Relaxed structures: P42/nmc Zn3P2(001) on I-4 Cu2ZnSnS4(001)

1 cell of Zn3P2(001) on 2 of Cu2ZnSnS4(001), with [010] along [110]; the film is strained by −4.6% and −4.6% in the plane and +4.5% along its normal. The learned potential PET-MAD placed the film on the substrate, for up to three pairs of terminations. DFT then relaxed up to 6 Å on each side of the interface, with the rest of the substrate held and the rest of the film rigid, and the same atoms of each slab alone.

The interface (20 Cu, 32 P, 40 S, 10 Sn and 58 Zn atoms), relaxed in r2SCAN+rVV10:
160
Lattice="5.3958 5.3958 0 -5.3958 5.3958 0 0 0 67.2" pbc="T T F"
Sn -2.011 4.812 7.216
Cu -0.123 2.827 8.135
S 1.45 4.235 8.334
S 3.944 6.588 8.335
S -4.053 4.078 8.435
S -1.204 6.821 8.417
Zn 2.673 2.724 9.506
Cu 0.039 0.102 9.606
Zn 2.616 7.963 9.591
Cu -0.026 5.345 9.668
S -1.45 4.073 11.021
S 4.023 4.155 10.951
S 1.371 6.588 11.041
S -3.949 6.685 11.006
Sn 0.007 2.693 12.348
Sn -0.009 8.102 12.331
Cu -2.689 5.389 12.39
Cu 2.738 5.356 12.384
S -3.968 4.091 13.782
S 1.427 4.091 13.782
S -1.427 6.701 13.782
S 3.968 6.701 13.782
Zn 0 0 15.082
Cu -2.698 2.698 15.082
Cu 2.698 2.698 15.082
Zn 0 5.396 15.082
S 1.305 1.427 16.382
S -1.305 3.968 16.382
S 1.305 6.823 16.382
S -1.305 9.364 16.382
Cu 0 2.698 17.774
Sn -2.698 5.396 17.774
Sn 2.698 5.396 17.774
Cu 0 8.094 17.774
S -1.27 1.393 19.166
S 1.27 4.003 19.166
S -1.27 6.789 19.166
S 1.27 9.399 19.166
Cu 0 0 20.466
Zn -2.698 2.698 20.466
Zn 2.698 2.698 20.466
Cu 0 5.396 20.466
S -1.393 4.125 21.766
S 4.003 4.125 21.766
S -4.003 6.666 21.766
S 1.393 6.666 21.766
Sn 0 2.698 23.158
Cu -2.698 5.396 23.158
Cu 2.698 5.396 23.158
Sn 0 8.094 23.158
S -3.968 4.091 24.551
S 1.427 4.091 24.551
S -1.427 6.701 24.551
S 3.968 6.701 24.551
Zn 0 0 25.851
Cu -2.698 2.698 25.851
Cu 2.698 2.698 25.851
Zn 0 5.396 25.851
S 1.305 1.427 27.151
S -1.305 3.968 27.151
S 1.305 6.823 27.151
S -1.305 9.364 27.151
Cu -0.008 2.695 28.522
Sn 2.729 5.435 28.548
Sn -2.729 5.36 28.568
Cu 0.073 8.165 28.555
S -1.222 1.408 29.947
S 1.264 4.029 29.859
S -1.212 6.763 29.851
S 1.275 9.414 30.053
Zn -2.614 8.141 31.078
Cu -0.043 5.369 31.254
Zn 2.727 8.013 31.347
Cu 0.049 0.154 31.411
S 1.341 1.676 32.549
S -1.299 9.426 32.539
S -1.255 3.936 32.637
S 1.408 6.541 32.564
Cu -2.164 6 32.825
Sn 1.79 4.161 33.796
Zn -0.115 7.791 33.793
Zn -2.477 4.386 34.578
P -1.528 6.483 35.114
P 1.078 8.931 35.423
Zn -0.487 5.237 36.777
Zn -2.7 7.479 36.807
Zn 2.148 7.889 37.136
Zn 0.073 10.098 37.092
P -1.495 3.62 38.099
P -4.27 6.44 38.121
P 1.071 6.202 38.192
P -1.666 9.059 38.153
Zn -3.061 4.846 39.367
Zn -0.097 7.834 39.416
Zn -0.418 2.097 39.468
Zn 2.607 5.127 39.547
Zn -0.24 4.921 39.839
Zn -2.931 7.684 39.817
P 1.134 9.045 41.03
P -1.575 6.321 41.068
P 3.82 6.336 41.138
P 1.128 3.612 41.154
Zn -0.219 10.348 42.349
Zn 2.46 7.717 42.354
Zn -2.781 5.181 42.644
Zn -0.38 7.489 42.642
Zn -0.076 2.475 42.74
Zn 2.31 4.805 42.739
P -1.614 3.682 44.033
P -4.318 6.296 44.035
P 1.159 6.377 44.037
P -1.545 8.991 44.027
Zn 2.279 2.444 45.324
Zn -0.047 4.843 45.33
Zn 4.965 5.135 45.416
Zn 2.658 7.545 45.424
Zn -2.959 4.984 45.72
Zn -0.201 7.707 45.718
P 1.122 3.641 46.942
P -1.574 6.34 46.932
P 3.819 6.338 47.04
P 1.123 9.037 47.033
Zn -0.202 2.307 48.253
Zn 2.435 4.984 48.255
Zn -0.427 5.135 48.556
Zn -2.733 7.545 48.551
Zn 2.283 7.835 48.649
Zn -0.047 10.237 48.644
P -1.541 3.597 49.943
P 1.077 6.297 49.943
P -4.234 6.376 49.937
P -1.616 9.078 49.946
Zn -3.085 4.799 51.23
Zn -0.077 7.871 51.235
Zn -0.379 2.093 51.326
Zn 2.617 5.184 51.332
Zn -0.223 4.953 51.626
Zn -2.94 7.717 51.624
P -1.581 6.334 52.838
P 1.118 3.637 52.939
P 1.121 9.031 52.854
P 3.82 6.336 52.954
Zn 2.413 7.662 54.14
Zn -0.258 10.318 54.14
Zn -2.785 5.133 54.421
Zn -0.107 2.424 54.537
Zn -0.428 7.467 54.539
Zn 2.314 4.82 54.58
P -1.683 3.642 55.799
P -4.277 6.24 55.784
P 1.146 6.409 55.894
P -1.513 9.019 55.902
Zn -0.013 4.719 56.833
Zn 2.168 2.506 56.866
Zn 4.97 5.234 57.102
Zn 2.768 7.454 57.126
P 1.003 3.568 58.594
P 3.959 6.399 58.847
Zn 2.41 5.013 59.246
Zn -0.298 2.483 59.987

The strained slab of P42/nmc Zn3P2(001) alone (32 P and 48 Zn atoms), relaxed in r2SCAN+rVV10:
80
Lattice="5.3958 5.3958 0 -5.3958 5.3958 0 0 0 40.32" pbc="T T F"
Zn -2.957 4.98 7.457
Zn -0.138 7.784 7.505
P -1.506 6.334 8.234
P 1.126 9.123 8.575
Zn -0.428 5.243 10.01
Zn -2.615 7.447 9.989
Zn 2.24 8.003 10.319
Zn 0.038 10.204 10.352
P -1.425 3.654 11.292
P 1.144 6.29 11.277
P -4.197 6.471 11.3
P -1.66 9.069 11.273
Zn -2.999 4.881 12.58
Zn -0.067 7.872 12.562
Zn -0.32 2.162 12.696
Zn 2.659 5.205 12.671
Zn -0.178 5.032 13.019
Zn -2.889 7.765 13.036
P -1.546 6.379 14.221
P 1.159 9.066 14.181
P 1.149 3.691 14.298
P 3.86 6.372 14.303
Zn 2.501 7.754 15.518
Zn -0.179 10.385 15.514
Zn -2.741 5.217 15.809
Zn -0.34 7.525 15.807
Zn -0.036 2.512 15.905
Zn 2.351 4.842 15.903
P -1.574 3.718 17.198
P -4.278 6.333 17.2
P 1.199 6.414 17.202
P -1.504 9.028 17.192
Zn 2.319 2.48 18.488
Zn -0.006 4.879 18.495
Zn 5.005 5.171 18.58
Zn 2.698 7.581 18.589
Zn -2.918 5.02 18.885
Zn -0.161 7.744 18.883
P 1.163 3.678 20.107
P -1.534 6.377 20.097
P 3.859 6.375 20.205
P 1.164 9.073 20.198
Zn -0.161 2.343 21.418
Zn 2.476 5.02 21.42
Zn -0.386 5.171 21.721
Zn -2.692 7.581 21.716
Zn 2.323 7.871 21.813
Zn -0.006 10.273 21.809
P -1.501 3.633 23.108
P 1.118 6.333 23.108
P -4.194 6.412 23.101
P -1.576 9.114 23.11
Zn -3.044 4.836 24.395
Zn -0.036 7.907 24.4
Zn -0.339 2.129 24.491
Zn 2.657 5.22 24.497
Zn -0.182 4.99 24.791
Zn -2.9 7.753 24.789
P -1.541 6.37 26.003
P 1.162 9.067 26.018
P 1.158 3.674 26.104
P 3.86 6.372 26.119
Zn 2.454 7.698 27.305
Zn -0.217 10.354 27.305
Zn -2.744 5.169 27.586
Zn -0.066 2.46 27.702
Zn 2.355 4.856 27.745
Zn -0.387 7.504 27.703
P -4.237 6.276 28.949
P -1.642 3.678 28.964
P 1.187 6.445 29.059
P -1.473 9.055 29.066
Zn 2.209 2.542 30.031
Zn 0.028 4.755 29.998
Zn 5.011 5.27 30.267
Zn 2.809 7.49 30.291
P 1.043 3.604 31.759
P 4 6.436 32.012
Zn 2.451 5.05 32.411
Zn -0.257 2.519 33.152

The interface (20 Cu, 32 P, 40 S, 10 Sn and 58 Zn atoms), relaxed in r2SCAN+rVV10:
160
Lattice="5.3958 5.3958 0 -5.3958 5.3958 0 0 0 64" pbc="T T F"
Sn -2.011 4.812 6.583
Cu -0.123 2.827 7.502
S 1.45 4.235 7.701
S 3.944 6.588 7.702
S -4.053 4.078 7.803
S -1.204 6.821 7.785
Zn 2.673 2.724 8.874
Cu 0.039 0.102 8.974
Cu -0.026 5.345 9.036
Zn 2.616 7.963 8.958
S 4.023 4.155 10.319
S -1.45 4.073 10.389
S 1.371 6.588 10.408
S -3.949 6.685 10.373
Sn 0.007 2.693 11.716
Sn -0.009 8.102 11.699
Cu -2.689 5.389 11.758
Cu 2.738 5.356 11.751
S -3.968 4.091 13.149
S 1.427 4.091 13.149
S -1.427 6.701 13.149
S 3.968 6.701 13.149
Zn 0 0 14.449
Cu -2.698 2.698 14.449
Cu 2.698 2.698 14.449
Zn 0 5.396 14.449
S 1.305 1.427 15.749
S -1.305 3.968 15.749
S 1.305 6.823 15.749
S -1.305 9.364 15.749
Cu 0 2.698 17.141
Sn -2.698 5.396 17.141
Sn 2.698 5.396 17.141
Cu 0 8.094 17.141
S -1.27 1.393 18.534
S 1.27 4.003 18.534
S -1.27 6.789 18.534
S 1.27 9.399 18.534
Cu 0 0 19.834
Zn -2.698 2.698 19.834
Zn 2.698 2.698 19.834
Cu 0 5.396 19.834
S -1.393 4.125 21.134
S 4.003 4.125 21.134
S -4.003 6.666 21.134
S 1.393 6.666 21.134
Sn 0 2.698 22.526
Cu -2.698 5.396 22.526
Cu 2.698 5.396 22.526
Sn 0 8.094 22.526
S -3.968 4.091 23.918
S 1.427 4.091 23.918
S -1.427 6.701 23.918
S 3.968 6.701 23.918
Zn 0 0 25.218
Cu -2.698 2.698 25.218
Cu 2.698 2.698 25.218
Zn 0 5.396 25.218
S 1.305 1.427 26.518
S -1.305 3.968 26.518
S 1.305 6.823 26.518
S -1.305 9.364 26.518
Cu 0.013 2.71 27.888
Sn -2.704 5.382 27.904
Sn 2.7 5.401 27.92
Cu -0.009 8.081 27.916
S -1.255 1.428 29.274
S 1.236 4.01 29.296
S -1.313 6.789 29.297
S 1.248 9.419 29.297
Zn 2.636 8.063 30.61
Cu -0.031 0.078 30.661
Zn 2.648 2.726 30.658
Cu -0.103 5.369 30.657
S 1.8 6.188 31.74
S -0.872 9.005 31.661
S -1.669 4.289 31.935
S 1.134 1.53 31.972
Cu -2.999 5.565 33.306
Sn -0.058 3.173 33.426
P -0.867 8.796 33.743
P 2.036 6.566 33.775
Zn 1.355 8.687 34.361
Zn 3.656 5.183 34.794
Zn -1.998 7.164 35.036
Zn 0.958 4.941 35.25
Zn -1.577 2.3 35.465
Zn -3.829 5.511 35.558
P 2.283 3.431 36.502
P -0.483 6.162 36.583
P -0.425 0.665 36.669
P -3.18 3.435 36.68
Zn 0.647 7.65 37.925
Zn 1.066 2.049 37.974
Zn 3.733 4.513 37.976
Zn -1.915 4.954 37.951
Zn 0.87 4.79 38.173
Zn -1.82 2.006 38.32
P -0.456 3.418 39.501
P -3.165 6.133 39.521
P 2.21 6.06 39.571
P -0.451 8.811 39.613
Zn -4.487 4.797 40.828
Zn -1.808 7.428 40.824
Zn 0.755 2.26 41.119
Zn -1.647 4.568 41.117
Zn 3.445 4.95 41.215
Zn 1.059 7.281 41.213
P -0.412 0.761 42.508
P 2.292 3.376 42.51
P -3.186 3.457 42.512
P -0.482 6.071 42.502
Zn 1.09 4.919 43.798
Zn 3.416 7.318 43.805
Zn -1.596 7.61 43.89
Zn 0.711 10.02 43.899
Zn 0.932 2.063 44.195
Zn -1.826 4.787 44.193
P -0.453 3.42 45.407
P 2.247 6.116 45.417
P -3.15 6.117 45.508
P -0.45 8.813 45.514
Zn 3.571 4.782 46.728
Zn 0.934 7.459 46.73
Zn -1.6 2.215 47.03
Zn 0.706 4.624 47.026
Zn -4.309 4.915 47.123
Zn -1.98 7.316 47.119
P -0.485 0.676 48.418
P -3.104 3.376 48.417
P 2.207 3.455 48.411
P -0.411 6.157 48.42
Zn 1.058 1.879 49.705
Zn -1.95 4.95 49.71
Zn 3.748 4.568 49.801
Zn 0.752 7.659 49.807
Zn -1.804 2.033 50.101
Zn 0.913 4.796 50.099
P -0.445 3.413 51.313
P -3.148 6.11 51.328
P 2.251 6.112 51.414
P -0.451 8.811 51.429
Zn -4.474 4.796 52.64
Zn -1.826 7.431 52.635
Zn 0.746 2.246 52.971
Zn -1.643 4.577 52.967
Zn 3.462 4.924 52.968
Zn 1.041 7.309 52.967
P -0.436 0.671 54.324
P -3.219 3.409 54.328
P 2.324 3.423 54.324
P -0.462 6.157 54.313
Zn -1.555 2.321 55.481
Zn 0.661 4.518 55.472
Zn -4.303 4.955 55.679
Zn -1.982 7.278 55.671
Zn 0.924 2.048 56.231
Zn -1.808 4.803 56.233
P -0.443 3.424 57.346
P -3.143 6.121 57.48

The strained slab of P42/nmc Zn3P2(001) alone (32 P and 48 Zn atoms), relaxed in r2SCAN+rVV10:
80
Lattice="5.3958 5.3958 0 -5.3958 5.3958 0 0 0 38.4" pbc="T T F"
P 2.348 5.936 7.189
P -0.667 8.965 7.298
Zn 0.834 7.432 7.611
Zn 3.504 4.786 8.837
Zn 0.996 5.04 9.006
Zn 3.259 7.296 8.99
Zn -1.538 7.674 9.148
Zn 0.63 9.836 9.144
P -0.486 0.775 10.32
P 2.111 3.377 10.319
P -3.129 3.436 10.353
P -0.516 6.064 10.375
Zn 0.692 7.644 11.645
Zn 1.006 1.882 11.729
Zn 3.689 4.591 11.733
Zn -1.982 4.9 11.7
Zn -1.853 2.029 12.02
Zn 0.878 4.766 12.033
P -0.479 3.384 13.251
P -3.183 6.081 13.28
P 2.215 6.094 13.32
P -0.488 8.783 13.351
Zn -4.524 4.769 14.566
Zn -1.845 7.4 14.562
Zn 0.717 2.232 14.857
Zn -1.684 4.54 14.855
Zn 3.408 4.923 14.953
Zn 1.022 7.253 14.951
P -0.45 0.733 16.245
P 2.254 3.348 16.247
P -3.223 3.429 16.25
P -0.519 6.043 16.24
Zn 1.053 4.891 17.536
Zn 3.378 7.29 17.543
Zn -1.633 7.583 17.628
Zn 0.674 9.992 17.637
Zn 0.895 2.035 17.933
Zn -1.863 4.759 17.931
P -0.49 3.392 19.145
P -3.187 6.089 19.246
P 2.21 6.089 19.155
P -0.487 8.786 19.253
Zn 3.534 4.755 20.466
Zn 0.896 7.431 20.468
Zn -1.637 2.187 20.768
Zn 0.669 4.596 20.764
Zn -4.347 4.887 20.861
Zn -2.017 7.288 20.857
P 2.17 3.428 22.149
P -0.523 0.649 22.156
P -3.142 3.348 22.155
P -0.448 6.13 22.158
Zn 1.021 1.851 23.443
Zn -1.987 4.922 23.448
Zn 3.711 4.54 23.539
Zn 0.715 7.631 23.545
Zn -1.841 2.005 23.839
Zn 0.876 4.768 23.837
P -0.483 3.385 25.051
P -3.185 6.082 25.066
P 2.214 6.085 25.152
P -0.488 8.783 25.167
Zn -4.511 4.769 26.378
Zn -1.863 7.404 26.373
Zn 0.708 2.218 26.709
Zn -1.681 4.55 26.705
Zn 3.424 4.896 26.706
Zn 1.004 7.282 26.705
P -0.473 0.643 28.062
P -3.256 3.381 28.066
P 2.287 3.395 28.062
P -0.5 6.13 28.051
Zn -1.592 2.293 29.219
Zn 0.623 4.491 29.21
Zn -4.34 4.927 29.417
Zn -2.02 7.25 29.409
Zn 0.887 2.02 29.969
Zn -1.845 4.775 29.971
P -0.48 3.396 31.084
P -3.18 6.094 31.218

The interface (20 Cu, 32 P, 40 S, 10 Sn and 58 Zn atoms), relaxed in r2SCAN+rVV10:
160
Lattice="5.3958 5.3958 0 -5.3958 5.3958 0 0 0 67.2" pbc="T T F"
Cu 2.668 2.717 7.415
Zn 0.033 10.752 7.587
S -1.291 3.991 7.974
S 1.276 6.786 7.97
S 1.306 1.464 8.37
S -1.312 9.31 8.366
Cu -0.228 2.874 9.587
Sn -2.445 5.202 9.562
Sn 2.458 5.595 9.552
Cu 0.237 7.917 9.584
S -1.304 1.371 10.958
S 1.247 4.002 10.956
S -1.238 6.794 10.962
S 1.303 9.428 10.954
Zn 2.698 2.699 12.236
Cu 5.391 5.397 12.247
Zn -2.701 2.701 12.264
Cu 0.001 5.392 12.279
S -1.393 4.125 13.555
S 4.003 4.125 13.555
S -4.003 6.666 13.555
S 1.393 6.666 13.555
Sn 0 2.698 14.947
Cu -2.698 5.396 14.947
Cu 2.698 5.396 14.947
Sn 0 8.094 14.947
S -3.968 4.091 16.34
S 1.427 4.091 16.34
S -1.427 6.701 16.34
S 3.968 6.701 16.34
Zn 0 0 17.639
Cu -2.698 2.698 17.639
Cu 2.698 2.698 17.639
Zn 0 5.396 17.639
S 1.305 1.427 18.939
S -1.305 3.968 18.939
S 1.305 6.823 18.939
S -1.305 9.364 18.939
Cu 0 2.698 20.332
Sn -2.698 5.396 20.332
Sn 2.698 5.396 20.332
Cu 0 8.094 20.332
S -1.27 1.393 21.724
S 1.27 4.003 21.724
S -1.27 6.789 21.724
S 1.27 9.399 21.724
Cu 0 0 23.024
Zn -2.698 2.698 23.024
Zn 2.698 2.698 23.024
Cu 0 5.396 23.024
S -1.393 4.125 24.324
S 4.003 4.125 24.324
S -4.003 6.666 24.324
S 1.393 6.666 24.324
Sn 0 2.698 25.716
Cu -2.698 5.396 25.716
Cu 2.698 5.396 25.716
Sn 0 8.094 25.716
S -3.968 4.091 27.108
S 1.427 4.091 27.108
S -1.427 6.701 27.108
S 3.968 6.701 27.108
Cu -2.697 2.698 28.403
Cu 2.715 2.716 28.429
Zn 0.009 5.396 28.418
Zn 5.382 5.387 28.416
S 1.267 1.46 29.696
S -1.302 3.96 29.695
S 1.331 6.811 29.706
S -1.3 9.375 29.752
Sn -2.728 5.403 31.045
Cu -0.05 2.685 31.145
Cu 0.064 8.104 31.104
Sn 2.726 5.445 31.18
S -1.306 6.831 32.42
S 1.364 3.89 32.504
S 1.374 9.362 32.492
S -1.358 1.506 32.6
Cu -0.266 5.106 33.227
Zn 5.384 5.406 33.829
Zn -2.667 8.017 33.992
Zn -2.123 3.762 34.229
P -1.183 9.314 35.111
P -3.974 6.59 35.15
Zn -2.619 5.217 36.402
Zn 0.262 2.354 36.686
Zn 3.114 4.939 36.803
Zn -0.168 8.213 36.818
P -1.21 6.441 37.844
P -3.839 3.871 37.906
P 1.412 3.904 37.94
P 4.1 6.65 37.967
Zn -2.395 8.043 39.12
Zn -0.029 10.478 39.171
Zn 0.304 5.433 39.255
Zn 2.602 7.776 39.302
Zn -2.553 5.229 39.513
Zn 0.122 2.546 39.567
P -3.924 6.556 40.825
P -1.221 9.236 40.808
P -1.239 3.88 40.897
P 1.481 6.549 40.908
Zn 2.863 5.19 42.123
Zn 0.098 7.907 42.119
Zn -5.07 5.344 42.414
Zn -2.762 7.745 42.412
Zn -2.379 2.653 42.51
Zn -0.049 5.04 42.508
P 1.522 3.889 43.807
P 4.223 6.511 43.803
P -1.259 6.58 43.797
P 1.442 9.203 43.805
Zn -0.012 2.683 45.1
Zn -2.411 5.008 45.093
Zn 2.69 5.387 45.194
Zn 0.281 7.694 45.185
Zn -2.543 7.924 45.488
Zn 0.129 10.562 45.49
P -1.213 3.852 46.712
P -3.91 6.551 46.702
P 1.484 6.548 46.81
P -1.213 9.249 46.803
Zn 0.129 5.165 48.025
Zn 2.848 7.924 48.023
Zn 0.28 2.303 48.325
Zn -2.706 5.393 48.321
Zn 2.981 5.012 48.418
Zn -0.014 8.079 48.414
P 1.442 3.807 49.712
P -3.875 3.891 49.706
P -1.172 6.51 49.715
P 4.138 6.584 49.713
Zn -2.38 8.049 51.005
Zn -0.055 10.436 51
Zn 0.329 5.346 51.102
Zn 2.634 7.746 51.096
Zn 0.099 2.507 51.396
Zn -2.534 5.185 51.394
P -3.917 6.544 52.608
P -1.22 9.247 52.623
P -1.217 3.847 52.709
P 1.481 6.549 52.724
Zn 2.807 5.143 53.91
Zn 0.067 7.868 53.91
Zn -5.118 5.341 54.191
Zn -2.431 2.623 54.307
Zn -2.783 7.698 54.308
Zn -0.035 5.044 54.35
P 4.183 6.443 55.569
P 1.385 9.244 55.554
P 1.554 3.876 55.664
P -1.232 6.612 55.672
Zn -0.136 2.717 56.603
Zn -2.349 4.898 56.636
Zn 2.599 5.498 56.896
Zn 0.379 7.7 56.871
P -1.287 3.732 58.364
P 1.545 6.689 58.617
Zn 0.158 5.14 59.016
Zn -2.372 2.432 59.757
